Relaxed point defects in MgAl2O4 (Fd-3m)

Each is one defect in a periodic cell, named by the atoms that it adds and removes. Nearby atoms may have rearranged, and its site needn't be the most stable one. Unless it was free, the lattice is the bulk crystal's, which may come from another functional.

Al in place of one O atom (Al25Mg12O47, charge +1, atomic moments summing to 0.9 μB), loosely relaxed in r2SCAN:
84
Lattice="-8.0846 -4.0423 4.0423 -4.0423 4.0423 8.0846 -4.0423 8.0846 -4.0423" pbc="T T T"
Al -2.042 4.071 -2.031
Al -3.993 6.089 -1.983
O -5.865 6.273 -1.906
O -9.987 3.916 -0.129
O -4.101 6.244 -0.106
O -5.89 8.021 -0.094
Al -2.058 2.08 -0.007
Al -8.051 4.072 0.024
Al -6.011 6.098 0.019
O -3.912 1.881 0.131
O -6.104 4.199 0.109
Mg -11.895 4.307 0.114
O -7.896 5.973 0.111
Mg -7.063 1.04 1.042
Mg -7.077 9.079 1.036
Al -10.601 5.542 1.842
O -3.906 0.092 1.94
O -10.212 1.943 1.901
O -2.135 1.927 1.929
O -7.859 4.125 1.916
O -6.127 5.985 1.935
Al -6.001 4.051 2.022
O -8.233 -0.081 2.101
Al -2.022 0.059 2.076
Al -4.031 2.02 2.058
O -5.915 2.142 2.128
O -12.058 4.125 2.128
Al -8.014 6.037 2.054
O -8.275 7.949 2.122
O -4.121 3.937 2.154
Mg -9.113 3.117 3.013
Mg -5.091 -1.038 3.101
Mg -5.043 7.091 3.09
O -8.271 -1.886 3.89
O -10.051 -0.078 3.91
Al -8.132 0.028 4.028
Al -6.111 2.02 4.004
O -4.161 2.129 3.976
O -5.939 3.932 3.961
O -8.181 6.222 3.967
O -9.988 8.047 3.967
Al -8.104 8.124 4.036
O -6.243 0.143 4.103
O -8.032 1.95 4.115
Al -4.044 4.029 4.068
Al -12.087 4.09 4.144
O -6.217 8.247 4.128
O -7.983 10.171 4.147
Al -10.073 6.126 4.199
O -10.2 4.149 4.267
O -12.027 5.983 4.256
Mg -11.103 1.046 5.084
Mg -7.088 5.048 5.055
Mg -11.091 9.158 5.123
O -8.108 0.176 5.93
O -6.283 1.853 5.884
O -7.991 8.255 5.934
Al -8.158 2.038 6.04
O -12.01 4.178 6.039
O -10.19 5.983 6.041
Al -6.179 -0.003 6.055
Al -10.108 4.062 6.145
O -3.959 4.147 6.093
Al -12.116 6.084 6.125
O -5.997 6.206 6.149
Al -14.094 8.088 6.056
O -10.025 2.163 6.231
O -8.179 3.939 6.219
O -14.029 6.175 6.183
O -12.206 8 6.201
Mg -5.244 2.885 6.94
Mg -9.08 -1.009 7.106
Mg -9.036 7.102 7.112
O -8.176 2.141 7.998
O -9.99 3.936 8.033
O -12.216 6.199 8.004
Al -10.102 2.025 8.122
Al -8.094 4.032 8.125
Al -14.103 6.074 8.085
O -10.233 0.101 8.237
O -12.03 1.887 8.231
O -6.029 4.164 8.217
O -10.231 1.907 10.009
Al -12.155 2.083 10.084

Al in place of one O atom (Al25Mg12O47, charge +3), loosely relaxed in r2SCAN:
84
Lattice="-8.0846 -4.0423 4.0423 -4.0423 4.0423 8.0846 -4.0423 8.0846 -4.0423" pbc="T T T"
Al -3.989 6.045 -1.966
O -5.862 6.25 -1.905
O -4.077 6.251 -0.117
O -5.871 8.039 -0.111
Al -2.045 2.045 0.031
Al -5.991 6.114 0.021
O -3.899 1.878 0.114
Mg -12.06 4.085 0.067
O -10.059 4.125 0.082
Al -8.029 4.111 0.054
O -6.126 4.214 0.133
O -7.919 6.018 0.145
Mg -7.066 1.018 1.032
Mg -7.028 9.129 1.038
Al -10.755 5.45 1.372
O -3.893 0.1 1.897
O -10.203 1.91 1.922
O -2.123 1.909 1.92
O -7.944 4.224 1.945
O -6.087 5.999 1.931
Al -10.085 -0.013 2.04
Al -4.033 2.023 2.033
Al -6.013 4.064 2.039
Al -7.924 6.118 2.046
Al -2.035 0.042 2.07
O -5.937 2.146 2.121
O -4.123 3.929 2.135
O -12.036 4.13 2.065
O -8.22 7.986 2.128
O -8.179 -0.142 2.153
Mg -5.022 -1.005 3.018
Mg -9.085 3.069 3.039
Mg -4.986 7.101 3.071
O -9.971 -0.142 3.946
O -8.215 6.201 3.908
O -9.995 7.985 3.905
Al -8.076 0.009 4.048
Al -6.092 2.005 3.984
O -4.155 2.125 3.961
O -5.937 3.932 3.958
Al -4.034 4.029 4.035
Al -8.082 8.111 4.042
O -8.043 -2.002 4.079
O -6.183 0.07 4.125
O -8.01 1.893 4.115
Al -12.069 4.111 4.095
O -7.987 10.132 4.139
O -10.178 4.224 4.18
O -11.979 6.018 4.204
Al -10.079 6.117 4.202
O -6.183 8.21 4.156
Mg -11.092 1.018 5.059
Mg -7.068 5.076 5.057
Mg -11.088 9.128 5.095
O -6.285 1.83 5.84
O -7.999 0.068 5.941
O -7.969 8.212 5.941
Al -6.087 0.029 6.038
Al -8.14 2.006 6.033
O -11.992 4.213 5.997
O -10.193 6 6.039
Al -10.086 4.065 6.111
O -3.932 4.135 6.108
Al -12.103 6.113 6.133
O -10.002 2.145 6.188
O -8.167 3.932 6.187
O -5.9 6.151 6.223
O -14.028 6.252 6.262
O -12.235 8.038 6.254
Mg -5.274 2.87 6.847
Mg -9.108 -1.005 7.102
Mg -9.052 7.101 7.138
O -8.165 2.125 7.969
O -9.989 3.929 8.002
O -12.242 6.251 8.046
Al -10.092 2.022 8.092
Al -8.089 4.028 8.088
Al -14.091 6.044 8.136
O -10.227 0.099 8.23
O -12.012 1.879 8.225
O -6.017 4.135 8.192
O -10.204 1.912 10.002
Al -10.056 0.045 10.089
Al -12.092 2.044 10.08

Al in place of one O atom (Al25Mg12O47, charge +5), loosely relaxed in r2SCAN:
84
Lattice="-8.0846 -4.0423 4.0423 -4.0423 4.0423 8.0846 -4.0423 8.0846 -4.0423" pbc="T T T"
Al -4.005 6.003 -2.016
Al -6.115 8.038 -1.976
O -5.88 6.195 -1.921
O -4.065 6.207 -0.159
O -9.902 3.924 -0.106
O -5.863 7.993 -0.123
Al -2.094 2.052 -0.033
Al -5.975 6.066 -0.006
Mg -11.741 4.138 0.108
Al -8.041 4.081 0.054
O -6.131 4.183 0.135
O -7.91 5.99 0.15
O -3.905 1.93 0.203
Mg -7.026 9.093 1.008
Mg -7.05 1.002 1.088
O -10.218 1.894 1.893
O -7.934 4.223 1.949
O -6.016 5.982 1.913
Al -10.098 -0.005 2.022
O -3.899 0.151 1.963
O -1.914 1.947 1.992
Al -6.003 4.049 2.035
O -12.155 4.084 2.025
Al -7.798 6.08 2.011
Al -4.069 2.048 2.096
O -8.26 7.916 2.071
O -8.191 -0.135 2.178
O -5.956 2.155 2.169
O -4.105 3.925 2.185
Mg -9.101 3.061 3.003
Mg -4.967 7.134 3.046
Mg -5.034 -1.001 3.088
O -11.843 5.944 3.714
O -8.246 6.173 3.825
O -10.002 7.929 3.835
O -9.974 -0.134 3.962
Al -8.085 0.03 4.021
Al -6.102 2.045 4.017
O -4.162 2.15 4.004
O -5.954 3.942 3.978
Al -8.071 8.107 4.01
O -8.163 -2.015 4.089
Al -12.052 4.022 4.055
Al -4.077 4.072 4.093
O -6.195 8.203 4.114
O -7.987 10.12 4.108
O -6.185 0.125 4.169
O -8.05 1.889 4.205
O -10.159 4.203 4.187
Al -10.033 6.081 4.247
Mg -7.075 5.116 5.026
Mg -11.102 1.014 5.07
Mg -11.061 9.117 5.061
Al -8.166 -2.18 5.909
O -7.855 -0.336 5.935
O -6.341 1.91 5.925
O -11.994 4.251 5.919
O -7.99 8.175 5.899
Al -6.042 0.173 6.028
Al -8.16 2.222 6.047
O -10.239 6.013 6.014
Al -10.108 4.078 6.115
O -12.185 7.963 6.141
Al -14.076 8.132 6.102
O -10.001 2.151 6.213
O -8.195 4.043 6.216
O -3.943 4.172 6.156
O -13.964 6.184 6.158
O -5.938 6.174 6.205
Al -12.096 6.087 6.254
Mg -5.279 2.979 6.942
Mg -9.058 7.094 7.141
Mg -9.139 -0.724 7.385
O -8.187 2.124 7.96
O -9.997 3.956 8.009
Al -8.105 4.075 8.139
Al -14.064 6.034 8.095
O -12.192 6.182 8.062
Al -10.138 2.082 8.153
O -6.111 4.176 8.24
O -10.321 0.207 8.331
O -12.049 1.936 8.253
Al -12.114 2.048 10.099
O -10.215 1.954 10.058

Al in place of one O atom (Al25Mg12O47, charge -1, atomic moments summing to 0.9 μB), loosely relaxed in r2SCAN:
84
Lattice="-8.0846 -4.0423 4.0423 -4.0423 4.0423 8.0846 -4.0423 8.0846 -4.0423" pbc="T T T"
Al -2.052 4.079 -2.032
Al -4.047 6.075 -1.964
O -5.949 6.175 -1.887
Al -6.085 8.075 -1.949
O -9.965 3.9 -0.151
O -4.144 6.18 -0.066
O -5.947 7.974 -0.061
Al -2.056 2.068 -0.011
Al -8.032 4.056 0.027
Al -6.027 6.064 0.02
O -3.91 1.884 0.129
O -6.077 4.168 0.098
O -7.868 5.937 0.085
Mg -11.828 4.373 0.318
Mg -7.048 9.113 1.027
Mg -7.059 1.054 1.077
Al -10.381 5.781 1.757
O -10.232 1.944 1.914
O -2.131 1.904 1.927
O -7.794 4.074 1.891
O -6.122 5.966 1.944
O -3.923 0.084 1.955
Al -5.972 4.058 1.996
O -8.252 -0.083 2.083
Al -4.011 2.016 2.06
O -5.876 2.178 2.099
Al -8.016 6.043 2.084
O -12.298 3.901 2.18
O -4.088 3.946 2.155
O -8.173 8.047 2.168
Mg -9.203 3.271 2.945
Mg -5.064 7.078 3.108
Mg -5.118 -1.049 3.181
O -8.298 -1.875 3.849
O -10.063 -0.081 3.896
Al -8.139 0.071 4.005
O -6.278 0.276 3.965
Al -6.141 2.085 3.97
O -4.149 2.147 3.967
O -5.911 3.956 3.951
O -8.115 6.245 4.022
O -9.974 8.044 3.966
Al -8.103 8.128 4.042
O -8.07 2.052 4.08
Al -4.01 4.028 4.061
Al -12.118 4.055 4.112
Al -10.058 6.038 4.125
O -6.2 8.252 4.154
O -7.979 10.159 4.167
O -12.06 5.936 4.275
O -10.256 4.067 4.357
Mg -11.071 1.056 5.086
Mg -7.081 5.028 5.066
Mg -11.116 9.109 5.092
O -8.171 0.268 5.867
O -6.277 1.902 5.866
O -7.992 8.253 5.944
Al -6.13 0.03 6.002
Al -8.173 2.08 6.01
O -10.201 5.964 6.02
O -3.939 4.146 6.079
O -12.048 4.17 6.07
Al -12.125 6.064 6.118
O -6.005 6.2 6.141
Al -14.093 8.077 6.062
O -8.195 3.955 6.236
Al -10.15 4.054 6.175
O -14.032 6.178 6.199
O -12.204 7.974 6.198
O -10.045 2.172 6.272
Mg -8.973 -1.045 7.033
Mg -5.188 2.895 6.959
Mg -9.038 7.078 7.08
O -8.177 2.147 7.998
O -12.209 6.182 8.004
Al -10.084 2.015 8.136
O -9.99 3.944 8.059
Al -8.083 4.029 8.138
Al -14.108 6.074 8.1
O -10.193 0.083 8.224
O -12.015 1.882 8.237
O -6.067 4.147 8.207
O -10.218 1.905 10.015
Al -12.157 2.066 10.092

Al in place of one O atom (Al25Mg12O47, charge -3), loosely relaxed in r2SCAN:
84
Lattice="-8.0846 -4.0423 4.0423 -4.0423 4.0423 8.0846 -4.0423 8.0846 -4.0423" pbc="T T T"
Al -4.008 6.072 -1.935
O -5.906 6.156 -1.86
Al -6.083 8.042 -1.947
O -9.887 3.857 -0.185
Al -2.077 1.976 -0.064
Al -8 4.043 0.006
O -7.797 5.897 0
Al -5.987 6.046 0.019
O -4.088 6.148 -0.021
O -5.943 7.94 -0.043
O -3.919 1.841 0.116
O -6.038 4.158 0.098
Mg -11.626 4.434 0.497
Mg -6.975 9.171 0.985
Mg -7.022 0.98 1.212
Al -10.429 6.075 1.697
O -10.182 1.929 1.942
O -2.124 1.858 1.906
O -7.802 4.117 1.875
O -6.127 5.976 1.935
O -8.318 -0.187 2.013
O -3.926 0.044 1.964
Al -4.001 1.994 2.036
O -5.846 2.249 2.033
Al -5.951 4.077 1.981
Al -8.057 6.055 2.025
O -4.044 3.943 2.139
O -12.31 3.855 2.236
Al -9.873 8.201 2.252
O -8.022 8.294 2.293
Mg -9.213 3.31 2.91
Mg -5.049 7.064 3.105
Mg -5.207 -1.105 3.321
O -6.428 0.348 3.563
O -8.359 -1.981 3.765
O -10.112 -0.186 3.807
Al -6.174 2.072 3.916
O -4.154 2.109 3.926
O -5.886 3.946 3.917
Al -8.145 -0.047 3.98
Al -3.977 3.986 4.03
O -8.103 6.272 4.027
O -8.059 2.197 4.066
Al -12.119 4.043 4.123
Al -10.094 6.044 4.065
Al -8.012 8.15 4.11
O -9.824 8.318 4.094
O -6.152 8.25 4.177
O -7.883 10.238 4.238
O -10.249 4.114 4.322
O -12.13 5.893 4.328
Mg -7.117 4.964 5.007
Mg -10.914 0.98 5.102
Mg -11.139 9.172 5.148
O -8.56 0.348 5.697
O -6.278 1.862 5.843
Al -8.208 2.071 5.95
O -3.924 4.071 5.999
O -10.19 5.976 5.993
Al -14.071 8.042 6.042
Al -6.087 8.064 6.038
O -7.948 8.251 5.972
O -12.026 4.157 6.087
Al -12.106 6.045 6.136
O -6.044 6.106 6.081
O -8.208 3.946 6.239
Al -10.144 4.076 6.174
O -13.986 6.156 6.22
O -12.166 7.941 6.181
O -10.092 2.248 6.279
Mg -8.802 -1.106 6.918
Mg -5.13 2.861 6.998
Mg -9.02 7.064 7.074
O -8.199 2.109 7.971
O -12.144 6.149 8.036
Al -10.089 1.993 8.124
O -9.986 3.943 8.08
Al -8.095 3.987 8.148
Al -14.058 6.073 8.117
O -10.16 0.044 8.199
O -12.009 1.841 8.206
O -6.127 4.071 8.201
O -10.218 1.858 10.001
Al -12.189 1.976 10.048

Al in place of one O atom (Al25Mg12O47, charge +2, atomic moments summing to 0.4 μB), loosely relaxed in r2SCAN:
84
Lattice="-8.0846 -4.0423 4.0423 -4.0423 4.0423 8.0846 -4.0423 8.0846 -4.0423" pbc="T T T"
Al -3.995 6.079 -1.982
O -5.872 6.26 -1.906
O -4.091 6.25 -0.114
O -5.875 8.037 -0.103
Al -2.049 2.075 -0.008
Al -5.995 6.112 0.023
O -3.9 1.877 0.115
O -10.043 4.117 0.082
Al -7.997 4.093 0.052
O -6.092 4.214 0.111
O -7.919 5.991 0.161
Mg -7.058 1.04 1.037
Mg -7.04 9.111 1.053
Al -10.515 5.318 1.609
O -3.89 0.093 1.913
O -10.212 1.937 1.912
O -2.116 1.914 1.91
O -7.843 4.151 1.936
O -6.079 5.991 1.935
Al -4.014 2.016 2.04
Al -5.973 4.053 2.031
O -8.222 -0.096 2.096
Al -2.03 0.051 2.067
O -5.901 2.148 2.112
O -4.099 3.93 2.144
O -12.044 4.116 2.081
Al -7.931 6.061 2.085
O -8.234 7.947 2.12
Mg -5.039 -1.019 3.048
Mg -9.095 3.11 3.03
Mg -5.009 7.101 3.098
O -8.214 -1.923 3.911
O -10.028 -0.096 3.903
O -10.004 7.948 3.891
Al -8.111 0.017 4.013
Al -6.096 2.004 3.982
O -4.14 2.122 3.966
O -5.916 3.919 3.963
O -8.168 6.197 3.955
Al -8.099 8.107 4.025
Mg -8.004 -3.856 4.12
O -6.216 0.12 4.056
O -8.02 1.928 4.105
Al -4.021 4.023 4.052
Al -12.073 4.092 4.127
O -6.208 8.249 4.128
O -7.987 10.17 4.137
O -11.963 5.99 4.206
Al -10.039 6.061 4.191
O -10.189 4.151 4.282
Mg -11.089 1.039 5.067
Mg -7.062 5.036 5.061
Mg -11.07 9.111 5.085
O -8.068 0.121 5.908
O -6.274 1.807 5.851
O -7.997 8.249 5.916
Al -6.149 -0.048 5.975
Al -8.143 2.005 6.029
O -12.012 4.215 6.031
O -10.19 5.99 6.043
O -3.936 4.138 6.099
Al -12.103 6.112 6.13
Al -6.074 8.099 6.05
O -10.013 2.147 6.222
O -8.161 3.92 6.208
Al -10.093 4.051 6.152
O -5.967 6.193 6.158
O -12.226 8.038 6.249
O -14.032 6.259 6.252
Mg -5.25 2.852 6.875
Mg -9.076 -1.018 7.086
Mg -9.026 7.1 7.114
O -8.158 2.121 7.985
O -9.981 3.93 8.027
O -12.238 6.25 8.034
Al -10.084 2.017 8.109
Al -8.073 4.022 8.103
Al -14.105 6.079 8.129
O -10.211 0.093 8.235
O -12.008 1.877 8.225
O -6.025 4.138 8.188
O -10.215 1.913 10.007
Al -10.056 0.05 10.095
Al -12.133 2.075 10.076

Al in place of one O atom (Al25Mg12O47, charge +4, atomic moments summing to 0.4 μB), loosely relaxed in r2SCAN:
84
Lattice="-8.0846 -4.0423 4.0423 -4.0423 4.0423 8.0846 -4.0423 8.0846 -4.0423" pbc="T T T"
Al -3.999 6.011 -2.011
Al -6.077 8.074 -1.98
O -5.873 6.211 -1.923
O -4.077 6.21 -0.151
O -9.912 3.918 -0.112
O -5.874 7.991 -0.116
Al -2.057 2.051 0.005
Al -8.043 4.07 0.036
Al -5.994 6.068 -0.005
Mg -11.754 4.16 0.127
O -6.125 4.176 0.13
O -7.912 5.98 0.136
O -3.893 1.926 0.193
Mg -7.033 9.083 1.015
Mg -7.059 1.01 1.068
O -10.208 1.898 1.895
O -7.932 4.202 1.936
Al -11.945 5.959 1.909
O -6.053 5.975 1.916
Al -10.1 -0.002 2.025
O -3.886 0.151 1.96
O -1.879 1.921 1.955
Al -6.018 4.053 2.035
Al -7.874 6.072 2.008
Al -4.084 2.036 2.082
O -12.141 4.101 2.058
O -8.235 7.935 2.086
O -8.194 -0.124 2.174
O -5.958 2.15 2.169
O -4.104 3.923 2.183
Mg -9.108 3.071 3.003
Mg -4.989 7.126 3.04
Mg -5.037 -1.001 3.089
O -11.939 5.98 3.849
O -8.22 6.174 3.852
O -9.984 7.959 3.871
O -9.984 -0.123 3.957
Al -8.1 0.041 4.026
Al -6.105 2.032 4.03
O -4.148 2.149 3.994
O -5.954 3.935 3.984
Al -8.069 8.1 4.014
O -8.147 -1.979 4.098
Al -12.069 4.03 4.066
Al -4.085 4.077 4.098
O -6.19 8.21 4.121
O -7.972 10.13 4.121
O -6.203 0.118 4.164
O -8.046 1.9 4.196
O -10.18 4.204 4.173
Al -10.044 6.087 4.167
Mg -7.073 5.106 5.046
Mg -11.108 1.022 5.067
Mg -11.067 9.119 5.061
O -6.316 1.861 5.926
O -11.994 4.234 5.929
O -7.978 8.183 5.908
O -7.961 -0.203 5.97
Al -6.051 0.075 6.038
O -10.222 6.007 5.974
Al -8.15 2.139 6.066
Al -10.097 4.078 6.099
O -13.973 6.188 6.144
Al -14.07 8.132 6.103
O -10.005 2.146 6.217
O -8.184 4 6.21
O -3.944 4.176 6.157
Al -12.093 6.097 6.178
O -5.931 6.175 6.22
O -12.183 7.981 6.156
Mg -5.262 2.942 6.943
Mg -9.059 7.084 7.121
Mg -9.297 -0.818 7.306
O -8.186 2.139 7.978
O -9.987 3.966 8.003
O -12.186 6.178 8.02
Al -10.13 2.09 8.15
Al -8.084 4.065 8.129
Al -14.059 6.041 8.085
O -6.087 4.164 8.226
O -10.323 0.218 8.335
O -12.052 1.939 8.253
O -10.22 1.959 10.054
Al -12.114 2.058 10.105

Al in place of one O atom (Al25Mg12O47, charge -2, atomic moments summing to 0.5 μB), loosely relaxed in r2SCAN:
84
Lattice="-8.0846 -4.0423 4.0423 -4.0423 4.0423 8.0846 -4.0423 8.0846 -4.0423" pbc="T T T"
Al -2.051 4.072 -2.034
Al -4.038 6.072 -1.964
O -5.924 6.161 -1.9
Al -6.086 8.058 -1.946
O -9.956 3.889 -0.156
O -4.131 6.162 -0.058
O -5.956 7.944 -0.061
Al -2.051 2.052 -0.014
Al -8.027 4.047 0.014
O -7.799 5.895 -0.01
Al -6.003 6.035 -0.001
O -3.905 1.877 0.132
O -6.044 4.141 0.094
Mg -11.788 4.387 0.368
Mg -7.017 9.135 1.006
Mg -7.054 1.05 1.098
Al -10.395 5.843 1.76
O -10.222 1.945 1.926
O -2.122 1.897 1.927
O -7.781 4.055 1.862
O -6.133 5.963 1.924
O -3.924 0.076 1.967
Al -5.969 4.058 1.983
Al -8.046 6.057 2.005
O -8.259 -0.092 2.08
Al -4 2.012 2.065
O -5.862 2.185 2.093
O -12.307 3.88 2.195
O -4.078 3.95 2.155
O -8.144 8.147 2.194
Mg -9.223 3.332 2.924
Mg -5.086 7.056 3.116
Mg -5.15 -1.085 3.277
O -8.3 -1.881 3.844
O -10.07 -0.095 3.88
O -6.31 0.314 3.926
O -5.905 3.97 3.94
Al -8.148 0.092 3.998
Al -6.152 2.105 3.961
O -4.147 2.151 3.963
O -8.14 6.254 4
O -9.953 8.117 4.001
Al -8.1 8.125 4.046
O -8.076 2.107 4.061
Al -12.132 4.045 4.123
Al -3.993 4.025 4.056
Al -10.138 6.061 4.104
O -6.195 8.248 4.169
O -7.961 10.174 4.19
O -10.283 4.057 4.369
O -12.164 5.892 4.355
Mg -7.102 5.033 5.042
Mg -11.04 1.046 5.095
Mg -11.136 9.123 5.116
O -8.25 0.321 5.82
O -6.287 1.924 5.861
O -7.979 8.246 5.95
Al -6.076 0.06 6.029
Al -8.185 2.102 5.993
O -10.222 5.963 6.017
O -12.054 4.141 6.108
O -3.938 4.137 6.068
Al -12.149 6.038 6.147
O -6.009 6.185 6.133
Al -14.093 8.063 6.061
O -8.203 3.969 6.24
Al -10.164 4.058 6.181
O -14.048 6.169 6.229
O -12.207 7.948 6.195
O -10.056 2.191 6.285
Mg -8.835 -1.101 6.973
Mg -5.165 2.882 6.971
Mg -9.031 7.058 7.063
O -8.181 2.151 7.998
O -12.209 6.167 8.016
Al -10.08 2.009 8.143
O -9.989 3.951 8.069
Al -8.088 4.024 8.148
Al -14.113 6.076 8.111
O -10.177 0.079 8.222
O -12.014 1.879 8.241
O -6.072 4.136 8.207
O -10.217 1.9 10.024
Al -12.156 2.052 10.094

Al in place of one Mg atom (Al53Mg25O104, charge +1), relaxed in r2SCAN:
182
Lattice="12.1269 4.0423 0 4.0423 0 12.1269 0 -12.1269 4.0423" pbc="T T T"
Mg 9.112 1.016 1.012
O 1.912 -2.131 1.911
O 10.011 -2.15 1.923
O 4.151 0.107 1.911
O 12.238 0.104 1.909
Al 2.024 -4.053 2.022
Al 8.095 -2.03 2.026
Al 6.078 -0.006 2.022
Al 12.142 2.003 2.006
O 3.93 -4.152 2.131
O 6.181 -1.913 2.13
O 7.99 -0.112 2.129
O 10.251 2.164 2.113
Mg 7.065 -5.057 3.035
Mg 3.037 -1.017 3.038
Mg 11.121 -1.013 3.033
O 6.167 -8.198 3.937
O 3.928 -5.957 3.935
O 2.126 -4.149 3.932
O 7.987 -1.913 3.933
O 6.182 -0.108 3.928
O 12.036 2.165 3.898
Al 8.076 -8.087 4.042
Al 2.022 -6.056 4.043
O 12.098 -6.036 4.014
O 10.249 -4.187 3.952
Al 4.043 -4.044 4.043
Al 6.071 -2.022 4.043
Al 8.096 0.003 4.037
Al 10.117 2.03 4.034
Al 10.091 -6.078 4.059
Al 12.14 -4.029 4.059
O 1.91 0.111 4.15
O 10.011 0.123 4.142
O 8.211 1.921 4.138
O 4.15 -10.219 4.152
O 1.91 -7.979 4.154
O 10 -7.975 4.154
O 8.191 -6.174 4.156
O 5.953 -3.931 4.154
O 4.157 -2.132 4.154
O 12.237 -2.131 4.156
Mg 5.045 1.01 5.036
Mg 13.133 1.021 5.046
Al 1.011 -11.118 5.054
Mg 5.041 -7.082 5.058
Mg 9.104 -3.043 5.052
O 8.203 0.117 5.943
O 10.008 1.923 5.941
O 5.957 -10.22 5.952
Al 4.058 -10.122 6.049
O 8.193 -7.973 5.953
O 1.909 -6.171 5.956
O 9.999 -6.173 5.957
O 4.152 -3.929 5.952
O 12.233 -3.936 5.957
O 5.954 -2.129 5.952
O 2.051 -10.077 6.093
Al 2.005 -8.07 6.05
Al 10.092 -8.07 6.05
O 12.098 -8.115 6.094
Al 8.075 -6.059 6.069
Al 6.061 -4.04 6.065
Al 4.043 -2.02 6.065
Al 12.122 -2.013 6.069
Al 10.109 0.007 6.061
Al 8.091 2.024 6.053
Al 14.148 4.04 6.073
O 3.898 -8.23 6.155
O 6.166 -5.956 6.174
O 7.974 -4.151 6.179
O 2.129 -1.909 6.172
O 10.212 -1.908 6.173
O 3.931 -0.106 6.168
O 12.017 -0.104 6.172
Mg 7.075 -9.097 7.069
Mg 3.029 -5.045 7.072
Mg 11.104 -5.042 7.086
Mg 7.078 -1.005 7.061
O 3.898 -10.016 7.94
O 2.111 -8.229 7.942
O 10.249 -8.177 7.942
O 7.971 -5.955 7.978
O 6.166 -4.153 7.979
O 3.934 -1.91 7.977
O 12.012 -1.912 7.977
O 10.211 -0.104 7.975
Al 2.005 -10.12 8.1
Al 4.032 -8.095 8.074
Al 12.14 -8.069 8.101
Al 6.056 -6.068 8.081
Al 8.074 -4.038 8.093
Al 10.097 -2.012 8.091
Al 4.041 -0.005 8.075
Al 12.125 0.002 8.088
Al 14.148 2.019 8.085
O 5.94 -7.987 8.18
O 4.139 -6.187 8.182
O 12.234 -6.171 8.193
O 9.985 -3.923 8.206
O 8.181 -2.119 8.207
O 5.955 0.11 8.189
O 14.037 0.109 8.197
O 12.238 1.911 8.2
Mg 9.105 -7.076 9.087
Mg 5.055 -3.025 9.105
Mg 13.139 -3.041 9.086
Mg 9.085 1.008 9.103
O 4.141 -7.991 9.98
O 12.235 -7.973 10
O 5.945 -6.185 9.987
O 14.035 -6.175 9.999
O 8.181 -3.922 10.009
O 9.984 -2.12 10.009
O 4.154 0.108 9.998
O 12.238 0.107 9.999
O 14.038 1.905 9.997
Al 6.059 -8.092 10.095
Al 4.038 -6.076 10.099
Al 12.121 -6.06 10.116
Al 10.1 -4.035 10.116
Al 8.075 -2.013 10.115
Al 6.051 0.012 10.089
Al 14.148 -0.009 10.106
Al 12.126 2.019 10.108
O 6.173 -10 10.201
O 7.975 -8.196 10.204
O 10.213 -5.95 10.217
O 3.934 -4.162 10.215
O 12.018 -4.15 10.221
O 6.155 -1.88 10.249
O 14.258 -1.924 10.216
O 7.942 -0.093 10.25
O 10.213 2.128 10.218
Mg 3.032 -9.102 11.116
Mg 11.118 -9.094 11.126
Mg 7.067 -5.067 11.112
Mg 11.129 -1.016 11.124
Mg 15.154 3.026 11.111
O 7.976 -9.999 12.01
O 6.169 -8.201 12.008
O 14.258 -8.192 12.022
O 3.935 -5.97 12.017
O 12.018 -5.955 12.025
O 10.215 -4.15 12.025
O 7.942 -1.88 12.036
O 14.263 -0.121 12.021
O 12.023 2.13 12.022
Al 6.068 -10.107 12.113
Al 8.084 -8.086 12.119
Al 10.101 -6.064 12.13
Al 4.043 -4.058 12.123
Al 12.131 -4.047 12.136
Al 6.05 -2.04 12.14
Al 14.153 -2.034 12.132
O 6.092 -0.032 12.098
Al 8.101 0.011 12.141
Al 10.115 2.02 12.124
O 4.155 -10.219 12.235
O 9.994 -7.975 12.238
O 8.191 -6.177 12.237
O 5.954 -3.941 12.236
O 4.152 -2.132 12.235
O 12.247 -2.141 12.246
O 10.002 0.107 12.238
O 14.05 -3.949 12.251
Mg 5.052 -7.092 13.144
Mg 9.087 -3.024 13.137
Mg 13.144 -7.071 13.15
O 5.956 -10.218 14.039
O 8.193 -7.976 14.033
O 9.992 -6.177 14.04
Al 4.058 -10.122 14.134
Al 10.105 -8.087 14.147
Al 8.083 -6.064 14.147
O 12.25 -3.947 14.053
Al 14.157 -4.056 14.159
O 3.951 -8.23 14.293
O 12.019 -8.194 14.262
O 6.168 -5.96 14.26
O 14.292 -5.974 14.293
Mg 7.079 -9.091 15.154
